Relaxed point defects in SbScO4 (P2/c)

Each is one defect in a periodic cell, named by the atoms that it adds and removes. Nearby atoms may have rearranged, and its site needn't be the most stable one. Unless it was free, the lattice is the bulk crystal's, which may come from another functional.

One Sc vacancy (O64Sb16Sc15, charge -3), loosely relaxed in r2SCAN:
95
Lattice="9.5639 -5.6582 -0.1388 -9.5639 -5.6582 0.1388 0.3286 -5.6582 -10.3491" pbc="T T T"
O 4.054 -11.819 -10.141
O -0.751 -11.905 -9.99
O -0.737 -6.272 -10.002
O -1.002 -14.829 -9.867
O -5.483 -11.952 -9.905
O 3.844 -9.111 -9.909
O -5.606 -9.192 -9.801
O -0.926 -9.157 -9.834
Sb 0.261 -16.064 -9.066
Sb 5.048 -10.437 -9.15
Sc 2.679 -7.549 -9.09
Sc -2.107 -13.237 -9.043
Sb -4.466 -10.407 -8.976
Sb 0.312 -10.437 -9.032
Sc -2.1 -7.579 -9
O 6.284 -9.156 -8.348
O 1.513 -9.11 -8.273
O 1.401 -14.847 -8.244
O 6.11 -11.904 -8.19
O -3.203 -9.171 -8.176
O 1.277 -6.293 -8.137
O -3.469 -11.931 -8.04
O 1.307 -11.816 -8.038
O -0.869 -10.71 -7.39
O 4.013 -10.679 -7.447
O -0.87 -5.112 -7.416
O -1.07 -13.486 -7.254
O -5.597 -10.756 -7.342
O 3.741 -7.841 -7.322
O -1.011 -7.843 -7.242
O -5.71 -7.858 -7.131
Sc 7.361 -9.424 -6.592
Sc -6.958 -9.25 -6.566
Sb 0.201 -12.223 -6.494
Sc 2.58 -9.451 -6.532
Sb 0.222 -6.563 -6.473
Sb 4.97 -6.58 -6.537
Sc -2.174 -9.404 -6.404
Sb -4.578 -6.572 -6.407
O 1.41 -13.472 -5.657
O 1.441 -7.836 -5.674
O 6.21 -7.836 -5.739
O 6.013 -10.729 -5.576
O -3.298 -7.802 -5.597
O 1.225 -5.047 -5.56
O -3.564 -10.731 -5.465
O 1.215 -10.707 -5.512
O 3.89 -6.282 -4.875
O -0.902 -11.901 -4.82
O 3.671 -9.145 -4.762
O -0.889 -6.247 -4.822
O -5.683 -6.239 -4.727
O -1.117 -3.489 -4.68
O -5.921 -9.164 -4.619
O -1.1 -9.141 -4.641
Sc 7.296 -7.563 -3.985
Sb 0.147 -10.404 -3.865
Sb 4.884 -10.397 -3.931
Sc 2.503 -7.602 -3.895
Sb 0.144 -4.739 -3.901
Sb -4.683 -10.402 -3.829
Sc -7.038 -7.601 -3.799
Sc -2.267 -7.537 -3.847
O 6.146 -9.147 -3.153
O 1.384 -9.164 -3.075
O -3.435 -9.14 -3.052
O 1.356 -3.487 -3.072
O 1.138 -11.941 -2.957
O 1.148 -6.24 -2.967
O 5.93 -6.243 -3.013
O -3.646 -6.247 -2.872
O -0.984 -5.072 -2.256
O 3.814 -5.049 -2.319
O -0.972 -10.731 -2.228
O 3.619 -7.815 -2.176
O -1.237 -7.803 -2.095
O -5.761 -5.048 -2.134
O -1.181 -2.178 -2.091
O -5.975 -7.837 -2.019
Sc -2.362 -9.404 -1.289
Sb 0.044 -6.572 -1.286
Sb 4.828 -6.567 -1.338
Sc 2.447 -3.792 -1.301
Sb 0.059 -0.923 -1.294
Sb -4.757 -6.561 -1.221
Sc -2.333 -3.767 -1.241
Sc 2.424 -9.251 -1.129
O 1.175 -7.859 -0.564
O 6.1 -7.828 -0.579
O -3.524 -7.842 -0.451
O 1.289 -2.183 -0.509
O 1.062 -10.756 -0.352
O 5.898 -5.053 -0.443
O 1.017 -5.022 -0.385
O -3.664 -5.114 -0.277

One Sb vacancy (O64Sb15Sc16, charge -5), loosely relaxed in r2SCAN:
95
Lattice="9.5639 -5.6582 -0.1388 -9.5639 -5.6582 0.1388 0.3286 -5.6582 -10.3491" pbc="T T T"
O -0.855 -6.321 -10.163
O 4.013 -11.881 -10.068
O -0.737 -11.865 -9.988
O -1.042 -14.654 -9.946
O -5.464 -11.904 -9.904
O 3.807 -9.114 -9.897
O -5.673 -9.137 -9.797
O -0.949 -9.129 -9.838
Sc -2.045 -13.319 -9.084
Sb 0.287 -10.377 -9.055
Sb 5.028 -10.385 -9.122
Sc 2.56 -7.389 -9.083
Sc 2.62 -13.318 -9.026
Sb -4.453 -10.385 -8.989
Sc -1.987 -7.389 -9.027
O 1.523 -9.129 -8.274
O 6.248 -9.137 -8.315
O 1.617 -14.653 -8.164
O 6.037 -11.905 -8.207
O -3.232 -9.114 -8.214
O 1.311 -11.865 -8.122
O -3.438 -11.881 -8.043
O 1.428 -6.321 -7.946
O -0.814 -10.721 -7.414
O 3.945 -10.706 -7.446
O -5.559 -10.721 -7.345
O -0.988 -7.906 -7.262
O 3.773 -7.83 -7.344
O -1.045 -13.475 -7.238
O -1.036 -5.23 -7.166
O -5.773 -7.828 -7.147
Sc 7.443 -9.461 -6.627
Sb 5.006 -6.569 -6.557
Sb 0.212 -12.245 -6.499
Sc -7.06 -9.47 -6.46
Sc -2.176 -9.392 -6.475
Sc 2.575 -9.337 -6.522
Sb 0.198 -6.53 -6.511
Sb -4.573 -6.562 -6.395
O 1.418 -13.479 -5.653
O 6.206 -7.823 -5.724
O 1.225 -10.716 -5.57
O 5.995 -10.714 -5.594
O -3.312 -7.807 -5.613
O 1.407 -7.842 -5.621
O -3.553 -10.716 -5.462
O 1.224 -5.079 -5.458
O -0.919 -11.903 -4.875
O 3.889 -6.255 -4.892
O -1.114 -9.177 -4.687
O 3.666 -9.142 -4.744
O -0.847 -6.337 -4.701
O -5.679 -6.25 -4.732
O -5.887 -9.147 -4.601
O -1.122 -3.512 -4.649
Sb 4.904 -10.394 -3.951
Sc 7.317 -7.561 -4.001
Sb 0.135 -10.434 -3.903
Sc 2.492 -7.561 -3.9
Sb 0.112 -4.776 -3.857
Sb -4.66 -10.396 -3.812
Sc -7.061 -7.608 -3.798
Sc -2.258 -7.609 -3.825
O 6.143 -9.142 -3.157
O 1.092 -11.996 -3.059
O 1.367 -9.17 -3.112
O 1.36 -3.518 -3.075
O -3.432 -9.147 -3.022
O 5.92 -6.256 -3.009
O -3.641 -6.25 -2.892
O 1.166 -6.245 -2.885
O -0.98 -10.737 -2.303
O 3.798 -5.058 -2.3
O 3.603 -7.824 -2.176
O -5.75 -5.056 -2.169
O -0.978 -5.058 -2.19
O -1.173 -7.82 -2.109
O -1.163 -2.184 -2.14
O -6.007 -7.807 -2.009
Sc 2.367 -9.462 -1.273
Sb 0.035 -6.587 -1.262
Sb 4.804 -6.57 -1.344
Sc 2.421 -3.734 -1.286
Sc -2.258 -9.469 -1.162
Sb -4.746 -6.562 -1.228
Sc -2.329 -3.679 -1.241
Sb 0.045 -0.872 -1.249
O 6.036 -7.83 -0.557
O -3.546 -7.827 -0.475
O 1.291 -7.817 -0.521
O -8.284 -5.229 -0.457
O 1.233 -2.247 -0.5
O 5.804 -5.062 -0.417
O 1.059 -5.063 -0.347
O -3.7 -5.048 -0.316

One Sb vacancy (O64Sb15Sc16, charge -4, atomic moments summing to 0.8 μB), loosely relaxed in r2SCAN:
95
Lattice="9.5639 -5.6582 -0.1388 -9.5639 -5.6582 0.1388 0.3286 -5.6582 -10.3491" pbc="T T T"
O 8.688 -11.935 -10.317
O 4.011 -11.88 -10.07
O -0.736 -11.883 -9.983
O -1.008 -14.661 -9.942
O -5.459 -11.904 -9.902
O 3.809 -9.109 -9.897
O -5.704 -9.143 -9.773
O -0.95 -9.126 -9.837
Sc -2.077 -13.281 -9.062
Sc 2.652 -13.279 -9.05
Sb 0.286 -10.373 -9.055
Sb 5.022 -10.382 -9.12
Sc 2.56 -7.384 -9.089
Sb -4.447 -10.383 -8.991
Sc -1.986 -7.384 -9.022
O 1.523 -9.126 -8.274
O 6.277 -9.142 -8.337
O 1.58 -14.662 -8.168
O 6.031 -11.905 -8.208
O -3.235 -9.109 -8.213
O 1.309 -11.885 -8.128
O -3.437 -11.881 -8.04
O 1.451 -6.274 -7.931
O -0.813 -10.725 -7.418
O 3.943 -10.709 -7.45
O 3.779 -7.829 -7.353
O -1.038 -13.48 -7.254
O -5.551 -10.715 -7.344
O -0.984 -7.904 -7.265
O -5.788 -7.834 -7.154
O -1.032 -5.232 -7.189
Sc 7.446 -9.471 -6.62
Sb 5.007 -6.576 -6.552
Sb 0.207 -12.24 -6.494
Sc -2.175 -9.391 -6.474
Sc 2.578 -9.336 -6.521
Sb 0.198 -6.527 -6.51
Sc -7.028 -9.504 -6.424
Sb -4.577 -6.566 -6.395
O 1.428 -13.496 -5.687
O 6.214 -7.829 -5.733
O 1.229 -10.721 -5.573
O 5.993 -10.718 -5.596
O -3.318 -7.811 -5.609
O 1.411 -7.836 -5.628
O -3.551 -10.719 -5.461
O 1.225 -5.072 -5.454
O -0.917 -11.905 -4.874
O 3.887 -6.254 -4.894
O -1.114 -9.172 -4.686
O 3.667 -9.141 -4.744
O -5.681 -6.253 -4.734
O -0.847 -6.331 -4.705
O -1.118 -3.509 -4.652
O -5.887 -9.149 -4.606
Sb 4.905 -10.396 -3.951
Sc 7.316 -7.564 -4
Sb 0.136 -10.431 -3.908
Sc 2.494 -7.564 -3.9
Sb 0.11 -4.773 -3.852
Sb -4.659 -10.402 -3.812
Sc -7.066 -7.603 -3.798
Sc -2.253 -7.604 -3.825
O 6.142 -9.141 -3.157
O 1.092 -11.99 -3.056
O 1.363 -9.167 -3.11
O 1.36 -3.513 -3.076
O -3.432 -9.149 -3.018
O 5.922 -6.254 -3.007
O -3.638 -6.253 -2.89
O 1.163 -6.247 -2.886
O -0.98 -10.729 -2.307
O 3.797 -5.061 -2.301
O 3.596 -7.829 -2.167
O -5.748 -5.059 -2.166
O -0.982 -5.062 -2.188
O -1.182 -7.836 -2.076
O -1.166 -2.178 -2.134
O -6.002 -7.811 -2.014
Sc 2.363 -9.472 -1.281
Sb 0.039 -6.583 -1.265
Sb 4.804 -6.575 -1.348
Sc 2.42 -3.733 -1.288
Sb 0.045 -0.868 -1.252
Sc -2.289 -9.501 -1.196
Sb -4.743 -6.566 -1.229
Sc -2.333 -3.677 -1.24
O -3.532 -7.833 -0.469
O 1.284 -7.823 -0.505
O 6.029 -7.83 -0.547
O 1.228 -2.246 -0.497
O -8.286 -5.232 -0.435
O 5.797 -5.057 -0.418
O 1.059 -5.067 -0.343
O -3.698 -5.05 -0.312

One interstitial O atom (O65Sb16Sc16, charge -2), loosely relaxed in r2SCAN:
97
Lattice="9.5639 -5.6582 -0.1388 -9.5639 -5.6582 0.1388 0.3286 -5.6582 -10.3491" pbc="T T T"
O 4.116 -11.925 -10.198
O -0.752 -11.872 -9.995
O 3.855 -9.122 -9.963
O -0.704 -6.232 -9.957
O -5.537 -11.886 -9.863
O -0.919 -14.778 -9.848
O -0.916 -9.129 -9.821
O -5.709 -9.099 -9.728
Sb 5.06 -10.421 -9.184
Sc 2.673 -7.609 -9.069
Sb 0.308 -16.02 -9.018
Sc -2.084 -13.242 -8.966
Sc 2.777 -13.05 -9.018
Sb 0.296 -10.4 -9.003
Sc -2.071 -7.552 -9
Sb -4.491 -10.373 -8.944
O 6.312 -9.172 -8.379
O 1.554 -14.77 -8.246
O 6.133 -11.859 -8.162
O 1.559 -9.172 -8.208
O -3.227 -9.127 -8.189
O 1.203 -11.981 -8.111
O 1.355 -6.235 -8.126
O -3.462 -11.901 -8.027
O 3.646 -11.083 -7.921
O -0.832 -10.731 -7.374
O -0.783 -5.085 -7.357
O -5.579 -10.729 -7.298
O 3.805 -7.852 -7.335
O -1.079 -13.527 -7.193
O -0.986 -7.829 -7.249
O -5.746 -7.877 -7.139
Sc 7.152 -9.593 -6.489
Sc 2.866 -9.539 -6.479
Sb 0.302 -6.61 -6.468
Sb 5.014 -6.582 -6.521
Sb 0.17 -12.265 -6.436
Sc -6.944 -9.386 -6.362
Sc -2.167 -9.39 -6.399
Sb -4.56 -6.516 -6.384
O 4.989 -10.146 -6.255
O 1.448 -13.488 -5.651
O -3.386 -7.902 -5.652
O 1.555 -7.871 -5.719
O 6.24 -7.837 -5.707
O -3.528 -10.732 -5.465
O 1.251 -10.749 -5.523
O 1.305 -5.075 -5.523
O 3.924 -6.251 -4.873
O -2.997 -5.535 -4.899
O -0.889 -11.897 -4.778
O -0.657 -6.381 -4.75
O -1.107 -9.123 -4.662
O -5.629 -6.296 -4.69
O -1.084 -3.519 -4.692
O -5.897 -9.14 -4.578
O 3.581 -9.17 -4.539
Sb 4.992 -10.423 -3.978
Sc 7.358 -7.599 -3.975
Sb 0.143 -10.36 -3.878
Sc 2.512 -7.562 -3.911
Sc -2.323 -7.366 -3.906
Sb 0.17 -4.752 -3.888
Sb -4.621 -10.368 -3.826
Sc -7.039 -7.541 -3.75
O 6.16 -9.116 -3.122
O 5.991 -6.23 -3.052
O 1.357 -3.455 -3.085
O -3.408 -9.093 -3.043
O 1.313 -9.088 -3.02
O 1.155 -11.879 -2.926
O 1.235 -6.178 -2.858
O -3.637 -6.252 -2.696
O 3.863 -5.049 -2.321
O -0.966 -10.703 -2.215
O 3.628 -7.823 -2.158
O -0.948 -5.056 -2.235
O -1.188 -7.777 -2.096
O -5.745 -5.057 -2.134
O -1.165 -2.167 -2.056
O -5.996 -7.828 -1.979
Sb 4.902 -6.58 -1.425
Sc 2.475 -9.37 -1.294
Sc -2.336 -9.331 -1.289
Sb 0.067 -6.567 -1.267
Sc 2.436 -3.782 -1.345
Sb 0.056 -0.883 -1.272
Sb -4.774 -6.562 -1.157
Sc -2.334 -3.788 -1.231
O 6.116 -7.824 -0.572
O 5.896 -5.061 -0.454
O 1.281 -2.166 -0.49
O -3.522 -7.827 -0.375
O 1.314 -7.792 -0.445
O 1.074 -10.696 -0.336
O 1.079 -5.059 -0.3
O -3.73 -5.045 -0.227

One interstitial O atom (O65Sb16Sc16, charge -1, atomic moments summing to 0.9 μB), loosely relaxed in r2SCAN:
97
Lattice="9.5639 -5.6582 -0.1388 -9.5639 -5.6582 0.1388 0.3286 -5.6582 -10.3491" pbc="T T T"
O 4.061 -11.902 -10.166
O -0.752 -11.886 -9.996
O -0.71 -6.246 -9.967
O -0.926 -14.791 -9.858
O -5.543 -11.897 -9.863
O 3.853 -9.122 -9.942
O -0.929 -9.141 -9.817
O -5.725 -9.124 -9.749
Sb 5.072 -10.413 -9.178
Sc 2.701 -13.136 -9.086
Sc 2.678 -7.602 -9.062
Sb 0.293 -16.044 -9.038
Sc -2.092 -13.245 -8.982
Sb 0.285 -10.408 -9.013
Sc -2.078 -7.563 -9.007
Sb -4.5 -10.383 -8.938
O 6.335 -9.179 -8.375
O 1.528 -14.786 -8.26
O 6.063 -11.944 -8.26
O 1.533 -9.163 -8.214
O -3.246 -9.138 -8.166
O 1.236 -11.96 -8.111
O 1.346 -6.242 -8.116
O -3.47 -11.914 -8.026
O 3.716 -10.945 -7.769
O -0.83 -10.733 -7.374
O -0.791 -5.093 -7.368
O -5.599 -10.754 -7.303
O 3.816 -7.893 -7.314
O -1.05 -13.521 -7.213
O -5.801 -7.916 -7.212
O -0.988 -7.837 -7.248
Sc 2.711 -9.487 -6.474
Sc 7.308 -9.504 -6.496
Sb -4.632 -6.592 -6.486
Sb 0.279 -6.606 -6.465
Sb 5.014 -6.591 -6.514
Sb 0.183 -12.256 -6.435
Sc -6.972 -9.419 -6.364
Sc -2.163 -9.389 -6.398
O 5.373 -10.343 -6.248
O 1.474 -13.471 -5.664
O 1.53 -7.868 -5.702
O -3.342 -7.777 -5.66
O 6.253 -7.831 -5.698
O -3.544 -10.71 -5.469
O 1.24 -10.736 -5.517
O 1.293 -5.083 -5.524
O 3.918 -6.254 -4.872
O -0.901 -11.881 -4.791
O -0.703 -6.341 -4.764
O -1.111 -9.107 -4.654
O -5.584 -6.265 -4.73
O -2.882 -5.261 -4.717
O -0.999 -3.428 -4.676
O 3.664 -9.172 -4.636
O -5.881 -9.127 -4.608
Sb 0.124 -10.366 -3.871
Sb 4.987 -10.404 -3.896
Sc 2.534 -7.564 -3.901
Sc 7.343 -7.576 -3.947
Sc -2.315 -7.377 -3.879
Sb 0.178 -4.734 -3.881
Sb -4.632 -10.37 -3.82
Sc -7.018 -7.533 -3.76
O -3.415 -9.086 -3.052
O 1.344 -9.109 -3.058
O 6.115 -9.056 -3.051
O 1.393 -3.461 -3.085
O 5.975 -6.217 -3.028
O 1.151 -11.889 -2.935
O 1.215 -6.198 -2.88
O -3.644 -6.262 -2.688
O 3.839 -5.058 -2.323
O -0.969 -10.714 -2.214
O 3.612 -7.834 -2.152
O -0.956 -5.053 -2.243
O -1.196 -7.788 -2.104
O -5.766 -5.076 -2.134
O -5.989 -7.836 -1.984
O -1.167 -2.177 -2.045
Sb 4.871 -6.581 -1.4
Sc -2.345 -9.356 -1.292
Sc 2.454 -9.401 -1.309
Sb 0.049 -6.566 -1.282
Sc 2.44 -3.783 -1.332
Sb 0.062 -0.903 -1.276
Sc -2.345 -3.78 -1.219
Sb -4.776 -6.585 -1.143
O 6.09 -7.824 -0.555
O 1.281 -7.821 -0.481
O 5.872 -5.058 -0.463
O 1.287 -2.175 -0.482
O -3.523 -7.846 -0.376
O 1.072 -10.714 -0.343
O 1.067 -5.07 -0.311
O -3.74 -5.061 -0.224

One interstitial Sc atom (O64Sb16Sc17, charge +3), loosely relaxed in r2SCAN:
97
Lattice="9.5639 -5.6582 -0.1388 -9.5639 -5.6582 0.1388 0.3286 -5.6582 -10.3491" pbc="T T T"
O -0.739 -11.885 -9.968
O 4.025 -11.881 -10.034
O -0.767 -6.184 -9.981
O -5.508 -11.863 -9.936
O -0.928 -9.094 -9.923
O 3.827 -9.118 -9.92
O -0.932 -14.755 -9.828
O -5.715 -9.105 -9.763
Sc 2.69 -13.208 -9.068
Sb 5.071 -10.361 -9.126
Sb 0.29 -10.345 -9.099
Sc 2.681 -7.527 -9.121
Sb 0.288 -16.002 -9.013
Sc -2.102 -13.185 -8.992
Sb -4.493 -10.371 -8.987
Sc -2.112 -7.55 -9.044
O 1.51 -9.097 -8.286
O 6.316 -9.119 -8.333
O 1.506 -14.752 -8.191
O 6.116 -11.882 -8.217
O -3.271 -9.105 -8.211
O 1.345 -11.842 -8.132
O 1.318 -6.226 -8.146
O -3.478 -11.864 -8.038
O -0.837 -10.708 -7.456
O 3.998 -10.711 -7.483
O 3.73 -7.81 -7.356
O -0.811 -5.089 -7.391
O -5.598 -10.68 -7.318
O -1.029 -7.877 -7.304
O -1.002 -13.491 -7.218
O -5.846 -7.812 -7.14
Sb 0.217 -12.155 -6.56
Sc 7.374 -9.447 -6.611
Sb 4.949 -6.553 -6.564
Sc -2.222 -9.416 -6.458
Sc 2.608 -9.414 -6.541
Sb -4.53 -6.569 -6.455
Sb 0.224 -6.645 -6.533
Sc -6.969 -9.418 -6.344
O 6.165 -7.869 -5.806
O 1.445 -7.868 -5.677
O 6.06 -10.743 -5.602
O -3.365 -7.857 -5.614
O 1.386 -13.416 -5.534
O 1.181 -10.698 -5.542
O 1.222 -5.138 -5.532
O -3.523 -10.801 -5.392
O -0.908 -6.389 -4.872
O 3.887 -6.237 -4.876
O -0.895 -11.978 -4.796
O 3.699 -9.139 -4.774
O -5.645 -6.182 -4.834
O -1.156 -9.181 -4.686
O -5.869 -9.102 -4.593
O -1.105 -3.621 -4.615
Sb 4.93 -10.389 -3.98
Sc 6.916 -7.446 -4.028
Sb 0.125 -10.335 -3.883
Sc 2.558 -7.608 -3.931
Sb 0.126 -5.05 -3.882
Sc 0.125 -2.25 -3.881
Sb -4.683 -10.387 -3.784
Sc -2.309 -7.607 -3.833
Sc -6.669 -7.448 -3.735
O 6.117 -9.101 -3.171
O 1.406 -9.181 -3.077
O 1.356 -3.62 -3.149
O 1.145 -11.978 -2.97
O -3.451 -9.137 -2.991
O 1.158 -6.389 -2.893
O -3.636 -6.235 -2.886
O 5.895 -6.18 -2.927
O 3.754 -5.085 -2.299
O -0.931 -10.699 -2.223
O -5.79 -5.142 -2.231
O -0.972 -5.137 -2.233
O -1.139 -2.1 -2.23
O -1.194 -7.868 -2.086
O 3.615 -7.858 -2.15
O -5.915 -7.869 -1.959
Sc 2.472 -9.417 -1.305
Sb 4.778 -6.571 -1.307
Sc -2.346 -3.76 -1.281
Sc 2.44 -3.79 -1.291
Sc -2.36 -9.413 -1.223
Sb -4.699 -6.555 -1.199
Sb 0.028 -6.644 -1.231
Sb 0.033 -0.841 -1.206
O 6.095 -7.813 -0.622
O 1.279 -7.877 -0.459
O 1.251 -2.174 -0.545
O -3.48 -7.81 -0.407
O 1.061 -5.089 -0.373
O 5.816 -5.054 -0.419
O 1.084 -10.709 -0.309
O -3.716 -5.023 -0.305

One interstitial Sc atom (O64Sb16Sc17, charge +2, atomic moments summing to 0.9 μB), loosely relaxed in r2SCAN:
97
Lattice="9.5639 -5.6582 -0.1388 -9.5639 -5.6582 0.1388 0.3286 -5.6582 -10.3491" pbc="T T T"
O -0.754 -11.888 -9.99
O 4.03 -11.877 -10.035
O -5.508 -11.865 -9.933
O -0.935 -9.104 -9.922
O 3.827 -9.118 -9.92
O -0.737 -6.218 -9.936
O -0.93 -14.769 -9.827
O -5.706 -9.097 -9.756
Sc 2.689 -13.21 -9.072
Sb 0.283 -10.357 -9.103
Sb 5.071 -10.357 -9.126
Sc 2.675 -7.533 -9.116
Sb 0.295 -16.014 -9.009
Sc -2.097 -13.192 -8.996
Sb -4.493 -10.369 -8.988
Sc -2.111 -7.551 -9.041
O 1.508 -9.111 -8.286
O 6.315 -9.119 -8.331
O 1.514 -14.762 -8.191
O 1.316 -11.877 -8.176
O 6.111 -11.877 -8.217
O -3.279 -9.097 -8.218
O 1.332 -6.229 -8.122
O -3.479 -11.865 -8.042
O -0.856 -10.725 -7.479
O 3.991 -10.706 -7.487
O 3.727 -7.802 -7.354
O -0.802 -5.089 -7.382
O -0.989 -13.519 -7.254
O -5.591 -10.672 -7.315
O -1.026 -7.873 -7.309
O -5.858 -7.803 -7.141
Sb 0.213 -12.171 -6.566
Sc 7.387 -9.444 -6.607
Sb 4.949 -6.55 -6.565
Sc -2.224 -9.419 -6.464
Sc 2.597 -9.418 -6.533
Sb -4.544 -6.56 -6.457
Sb 0.227 -6.649 -6.522
Sc -6.975 -9.41 -6.332
O 6.154 -7.877 -5.814
O 1.436 -7.878 -5.654
O 1.212 -10.726 -5.637
O 6.055 -10.739 -5.603
O -3.39 -7.85 -5.629
O 1.398 -13.438 -5.536
O 1.233 -5.147 -5.526
O -3.52 -10.802 -5.394
O -0.937 -12.072 -4.87
O -0.908 -6.371 -4.872
O 3.891 -6.226 -4.879
O 3.702 -9.129 -4.772
O -5.65 -6.176 -4.828
O -1.215 -9.095 -4.739
O -5.87 -9.099 -4.586
O -1.096 -3.626 -4.619
Sb 4.926 -10.382 -3.978
Sc 6.928 -7.437 -4.046
Sb 0.126 -10.23 -3.882
Sc -2.324 -7.588 -3.857
Sc 2.574 -7.588 -3.906
Sb 0.125 -5.03 -3.881
Sc 0.125 -2.207 -3.881
Sb -4.677 -10.381 -3.785
Sc -6.678 -7.437 -3.717
O 6.12 -9.099 -3.179
O 1.346 -3.626 -3.144
O -3.452 -9.129 -2.992
O 1.467 -9.094 -3.025
O 1.188 -12.071 -2.894
O 1.158 -6.371 -2.891
O -3.642 -6.227 -2.884
O 5.899 -6.175 -2.936
O 3.758 -5.081 -2.299
O -5.793 -5.144 -2.23
O -0.984 -5.146 -2.237
O -1.149 -2.122 -2.228
O -0.962 -10.725 -2.127
O -1.186 -7.878 -2.109
O 3.64 -7.852 -2.135
O -5.904 -7.879 -1.949
Sc 2.473 -9.419 -1.299
Sb 4.793 -6.561 -1.307
Sc -2.34 -3.751 -1.293
Sc 2.426 -3.786 -1.295
Sc -2.347 -9.418 -1.231
Sb -4.699 -6.552 -1.198
Sb 0.024 -6.649 -1.242
Sb 0.037 -0.855 -1.199
O 6.107 -7.803 -0.622
O 1.275 -7.873 -0.454
O 1.238 -2.202 -0.508
O -3.477 -7.803 -0.408
O 1.051 -5.09 -0.382
O 5.822 -5.049 -0.415
O 1.105 -10.726 -0.285
O -3.723 -5.015 -0.31

One interstitial Sb atom (O64Sb17Sc16, charge +5), loosely relaxed in r2SCAN:
97
Lattice="9.5639 -5.6582 -0.1388 -9.5639 -5.6582 0.1388 0.3286 -5.6582 -10.3491" pbc="T T T"
O 4.016 -11.801 -10.064
O -0.752 -11.858 -9.978
O -0.722 -6.185 -10.015
O -5.517 -11.852 -9.909
O -5.695 -9.055 -9.896
O -0.949 -9.095 -9.851
O 3.87 -9.063 -9.909
O -0.918 -14.735 -9.826
Sb 0.296 -16.013 -9.067
Sc 2.669 -13.186 -9.141
Sb -4.486 -10.3 -9.056
Sb 0.298 -10.344 -9.069
Sb 5.082 -10.298 -9.072
Sc 2.683 -7.501 -9.082
Sc -2.074 -13.186 -8.992
Sc -2.089 -7.504 -9.05
O 1.51 -14.735 -8.308
O 1.543 -9.094 -8.283
O 1.348 -11.857 -8.158
O 6.109 -11.854 -8.224
O -3.273 -9.067 -8.219
O 6.291 -9.054 -8.232
O -3.423 -11.805 -8.067
O 1.313 -6.184 -8.119
O 3.985 -10.729 -7.462
O -5.628 -10.684 -7.407
O -0.773 -10.693 -7.43
O -0.802 -5.012 -7.399
O -5.815 -7.867 -7.26
O -1.058 -7.794 -7.287
O 3.785 -7.822 -7.284
O -1.089 -13.451 -7.181
Sb 4.984 -6.463 -6.685
Sc 2.57 -9.453 -6.588
Sc 7.411 -9.452 -6.565
Sb 0.261 -12.21 -6.546
Sc -2.162 -9.4 -6.482
Sb -4.552 -6.651 -6.49
Sb 0.178 -6.544 -6.513
Sc -7.032 -9.386 -6.421
O 1.378 -7.88 -5.766
O 1.399 -13.508 -5.688
O 6.011 -10.802 -5.593
O -3.356 -7.877 -5.595
O -3.64 -10.709 -5.464
O 1.301 -10.733 -5.532
O 6.109 -7.753 -5.534
O 1.289 -5.158 -5.46
O -0.868 -11.791 -4.947
O -5.711 -6.383 -4.835
O 3.883 -6.409 -4.821
O -0.874 -6.224 -4.819
O 3.759 -9.227 -4.675
O -1.069 -9.114 -4.716
O -1.094 -3.438 -4.658
O -5.967 -9.18 -4.641
Sb 4.916 -7.865 -3.959
Sc 2.035 -7.429 -3.984
Sb 0.15 -10.374 -3.924
Sc -2.185 -7.583 -3.874
Sc 7.803 -7.412 -3.93
Sb 0.115 -4.715 -3.861
Sb -4.65 -10.237 -3.822
Sc -7.113 -7.586 -3.77
Sb -4.653 -5.118 -3.822
O 6.065 -9.234 -3.243
O 1.357 -9.104 -3.118
O 5.951 -6.412 -3.097
O 1.338 -3.46 -3.065
O 1.133 -11.888 -2.967
O -3.333 -9.18 -3.004
O -3.592 -6.383 -2.812
O 1.132 -6.139 -2.846
O 3.724 -7.754 -2.383
O -1.033 -10.833 -2.334
O -1.036 -5.08 -2.253
O 3.908 -5.05 -2.316
O -5.75 -5.148 -2.188
O -1.134 -7.857 -2.095
O -5.944 -7.877 -2.048
O -1.11 -2.23 -2.014
Sc 2.422 -9.455 -1.351
Sc 2.43 -3.744 -1.298
Sb 0.087 -0.891 -1.269
Sc -2.27 -9.388 -1.224
Sb -4.744 -6.652 -1.155
Sb 0.007 -6.557 -1.242
Sb 4.847 -6.464 -1.235
Sc -2.308 -3.799 -1.197
O 1.358 -7.793 -0.604
O 6.044 -7.823 -0.634
O 1.325 -2.137 -0.494
O 1.062 -10.671 -0.389
O -3.484 -7.87 -0.383
O 1.04 -5.037 -0.359
O 5.893 -5.027 -0.371
O -3.72 -5.074 -0.318
